Relaxed structures: Fm-3m ZrN(100) on Fm-3m CoSi2(111)

8 cells of ZrN(100) on 7 of CoSi2(111), with [01-1] along [1-21]; the film is strained by +1.4% and +0.4% in the plane and −0.1% along its normal. The learned potential PET-MAD placed the film on the substrate, for up to three pairs of terminations. DFT then relaxed up to 6 Å on each side of the interface, with the rest of the substrate held and the rest of the film rigid, and the same atoms of each slab alone.

The interface (28 Co, 48 N, 56 Si and 48 Zr atoms), relaxed in r2SCAN+rVV10:
180
Lattice="0 6.5009 0 -13.1365 -3.2504 0 0 0 38.4" pbc="T T F"
Si -9.389 -1.083 7.096
Si -5.635 -1.083 7.096
Si -11.265 2.168 7.096
Si -7.512 2.168 7.096
Si -3.759 2.168 7.096
Si -0.005 2.168 7.096
Si -1.882 5.418 7.096
Co -11.264 -0.002 7.713
Co -7.511 -0.002 7.713
Co -3.757 -0.002 7.713
Co -9.387 3.248 7.713
Co -5.634 3.249 7.713
Co -1.881 3.248 7.713
Co -0.004 6.499 7.713
Si -11.264 -2.167 8.489
Si -9.387 1.083 8.489
Si -5.634 1.083 8.489
Si -1.881 1.083 8.489
Si -7.51 4.333 8.489
Si -3.757 4.333 8.489
Si -0.004 4.333 8.489
Si -11.263 0.002 10.013
Si -7.509 0.002 10.013
Si -3.756 0.001 10.013
Si -0.003 0.002 10.013
Si -9.386 3.252 10.013
Si -5.633 3.252 10.013
Si -1.88 3.252 10.013
Co -11.266 -2.167 10.786
Co -9.39 1.084 10.786
Co -5.636 1.084 10.786
Co -1.883 1.084 10.786
Co -7.513 4.334 10.786
Co -3.76 4.334 10.786
Co -0.007 4.334 10.786
Si -9.387 -1.083 11.553
Si -5.633 -1.083 11.553
Si -11.263 2.168 11.553
Si -7.51 2.168 11.553
Si -3.757 2.168 11.553
Si -0.003 2.168 11.553
Si -1.88 5.418 11.553
Si -11.255 -2.155 13.086
Si -9.38 1.091 13.087
Si -5.612 1.091 13.094
Si -1.866 1.091 13.094
Si -7.506 4.346 13.085
Si -3.758 4.343 13.094
Si -0.012 4.341 13.094
Co -13.125 -1.075 13.85
Co -9.381 -1.073 13.841
Co -5.638 -1.074 13.85
Co -11.269 2.182 13.822
Co -7.493 2.182 13.822
Co -3.733 2.181 13.852
Co -1.894 5.431 13.854
Si -11.255 0.027 14.613
Si -7.51 0.028 14.613
Si -3.768 0.019 14.637
Si -0.003 0.006 14.624
Si -9.381 3.251 14.6
Si -5.624 3.257 14.623
Si -1.861 3.269 14.637
Si -13.111 -1.063 16.123
Si -9.384 -1.078 16.101
Si -5.658 -1.064 16.122
Si -11.265 2.163 16.089
Si -7.503 2.163 16.089
Si -3.74 2.183 16.128
Si -1.893 5.434 16.128
Co -9.384 3.185 16.91
Co -3.826 0.037 16.98
Co -11.217 0.052 16.952
Co -7.552 0.054 16.952
Co -5.626 3.215 16.953
Co -1.806 3.287 16.982
Co -0.005 6.464 16.953
Si -11.238 -2.113 17.386
Si -7.53 4.388 17.387
Si -1.883 1.118 17.47
Si -3.747 4.37 17.469
Si -13.009 1.122 17.793
Si -9.384 1.122 17.815
Si -5.757 1.123 17.793
Zr -11.045 2.961 19.574
Zr -7.728 2.962 19.574
Zr -11.08 -0.434 19.669
Zr -7.692 -0.435 19.669
Zr -4.364 -0.379 19.759
N -12.719 1.246 19.796
N -9.387 1.236 19.766
N -6.054 1.247 19.796
Zr -4.464 2.94 19.753
Zr -1.272 2.872 19.759
Zr -1.169 6.191 19.755
N -9.385 -1.931 19.95
N -12.728 -1.925 19.979
N -2.86 1.313 19.991
N -6.042 4.576 19.979
N -2.775 4.563 19.99
N -11.028 -0.337 22.035
N -7.743 -0.338 22.033
N -11.025 2.892 21.988
N -7.747 2.892 21.989
Zr -12.638 -1.974 22.106
Zr -9.386 -1.985 22.077
N -4.459 -0.342 22.068
Zr -12.676 1.275 22.083
Zr -9.385 1.272 22.052
Zr -6.095 1.274 22.084
Zr -2.788 1.271 22.137
N -4.472 2.907 22.054
N -1.175 2.91 22.069
Zr -6.136 4.526 22.105
Zr -2.847 4.524 22.136
N -1.163 6.157 22.054
N -12.67 -1.969 24.386
N -9.386 -1.969 24.386
Zr -11.028 -0.344 24.386
Zr -7.744 -0.344 24.386
Zr -4.46 -0.344 24.386
N -12.67 1.281 24.386
N -9.386 1.281 24.386
N -6.102 1.281 24.386
N -2.818 1.281 24.386
Zr -11.028 2.906 24.386
Zr -7.744 2.906 24.386
Zr -4.46 2.906 24.386
Zr -1.176 2.906 24.386
N -6.102 4.532 24.386
N -2.818 4.532 24.386
Zr -1.176 6.157 24.386
Zr -12.67 -1.969 26.675
Zr -9.386 -1.969 26.675
N -11.028 -0.344 26.675
N -7.744 -0.344 26.675
N -4.46 -0.344 26.675
Zr -12.67 1.281 26.675
Zr -9.386 1.281 26.675
Zr -6.102 1.281 26.675
Zr -2.818 1.281 26.675
N -11.028 2.906 26.675
N -7.744 2.906 26.675
N -4.46 2.906 26.675
N -1.176 2.906 26.675
Zr -6.102 4.532 26.675
Zr -2.818 4.532 26.675
N -1.176 6.157 26.675
Zr -11.028 -0.345 28.945
Zr -7.744 -0.345 28.945
Zr -4.46 -0.345 28.945
Zr -11.028 2.906 28.945
Zr -7.744 2.906 28.945
Zr -4.46 2.906 28.945
Zr -1.176 2.906 28.945
Zr -1.176 6.156 28.945
N -12.668 -1.97 28.978
N -9.384 -1.97 28.978
N -12.668 1.281 28.978
N -9.384 1.281 28.978
N -6.1 1.281 28.978
N -2.816 1.281 28.978
N -6.1 4.531 28.978
N -2.816 4.531 28.978
Zr -12.668 -1.969 31.123
Zr -9.384 -1.969 31.123
Zr -12.668 1.282 31.123
Zr -9.384 1.282 31.123
Zr -6.1 1.282 31.123
Zr -2.816 1.282 31.123
Zr -6.1 4.532 31.123
Zr -2.816 4.532 31.123
N -11.023 -0.343 31.317
N -7.739 -0.343 31.317
N -4.455 -0.343 31.317
N -11.023 2.908 31.317
N -7.739 2.908 31.317
N -4.455 2.908 31.317
N -1.171 2.908 31.317
N -1.171 6.158 31.317

The strained slab of Fm-3m ZrN(100) alone (48 N and 48 Zr atoms), relaxed in r2SCAN+rVV10:
96
Lattice="0 6.5009 0 -13.1365 -3.2504 0 0 0 25.6" pbc="T T F"
N -12.672 -1.937 7.045
N -9.387 -1.936 7.044
N -12.671 1.315 7.045
N -9.387 1.314 7.045
N -6.103 1.314 7.045
N -2.82 1.315 7.045
N -6.103 4.565 7.045
N -2.819 4.564 7.045
Zr -11.03 -0.311 7.214
Zr -7.747 -0.311 7.214
Zr -4.463 -0.311 7.214
Zr -11.03 2.939 7.214
Zr -7.746 2.939 7.214
Zr -4.461 2.94 7.214
Zr -1.178 2.939 7.214
Zr -1.178 6.19 7.214
Zr -12.672 -1.936 9.395
Zr -9.388 -1.936 9.395
N -11.03 -0.311 9.362
N -7.746 -0.311 9.362
N -4.462 -0.311 9.361
Zr -12.673 1.314 9.395
Zr -9.388 1.314 9.395
Zr -6.104 1.314 9.395
Zr -2.82 1.314 9.395
N -11.03 2.939 9.361
N -7.746 2.939 9.361
N -4.462 2.94 9.361
N -1.178 2.94 9.362
Zr -6.105 4.565 9.395
Zr -2.821 4.565 9.395
N -1.178 6.19 9.361
N -12.672 -1.936 11.656
N -9.388 -1.936 11.656
Zr -11.03 -0.311 11.656
Zr -7.746 -0.311 11.656
Zr -4.462 -0.311 11.656
N -12.672 1.314 11.656
N -9.388 1.314 11.656
N -6.104 1.314 11.656
N -2.82 1.314 11.656
Zr -11.03 2.939 11.656
Zr -7.746 2.939 11.656
Zr -4.462 2.939 11.656
Zr -1.178 2.939 11.656
N -6.104 4.565 11.656
N -2.82 4.565 11.656
Zr -1.178 6.19 11.656
Zr -12.672 -1.936 13.945
Zr -9.388 -1.936 13.945
N -11.03 -0.311 13.945
N -7.746 -0.311 13.945
N -4.462 -0.311 13.945
Zr -12.672 1.314 13.945
Zr -9.388 1.314 13.945
Zr -6.104 1.314 13.945
Zr -2.82 1.314 13.945
N -11.03 2.939 13.945
N -7.746 2.939 13.945
N -4.462 2.939 13.945
N -1.178 2.939 13.945
Zr -6.104 4.565 13.945
Zr -2.82 4.565 13.945
N -1.178 6.19 13.945
N -12.67 -1.937 16.248
N -9.386 -1.937 16.248
Zr -11.03 -0.312 16.215
Zr -7.746 -0.312 16.215
Zr -4.462 -0.312 16.215
N -12.67 1.314 16.248
N -9.386 1.314 16.248
N -6.102 1.313 16.248
N -2.818 1.313 16.248
Zr -11.03 2.938 16.215
Zr -7.746 2.938 16.215
Zr -4.462 2.938 16.215
Zr -1.178 2.938 16.215
N -6.102 4.564 16.248
N -2.818 4.564 16.248
Zr -1.178 6.189 16.215
Zr -12.671 -1.936 18.392
Zr -9.387 -1.936 18.392
Zr -12.671 1.315 18.392
Zr -9.387 1.315 18.392
Zr -6.103 1.315 18.392
Zr -2.819 1.315 18.392
Zr -6.103 4.565 18.392
Zr -2.819 4.565 18.392
N -11.026 -0.31 18.587
N -7.742 -0.31 18.587
N -4.457 -0.31 18.587
N -11.026 2.94 18.587
N -7.742 2.941 18.587
N -4.457 2.941 18.587
N -1.173 2.94 18.587
N -1.173 6.191 18.587
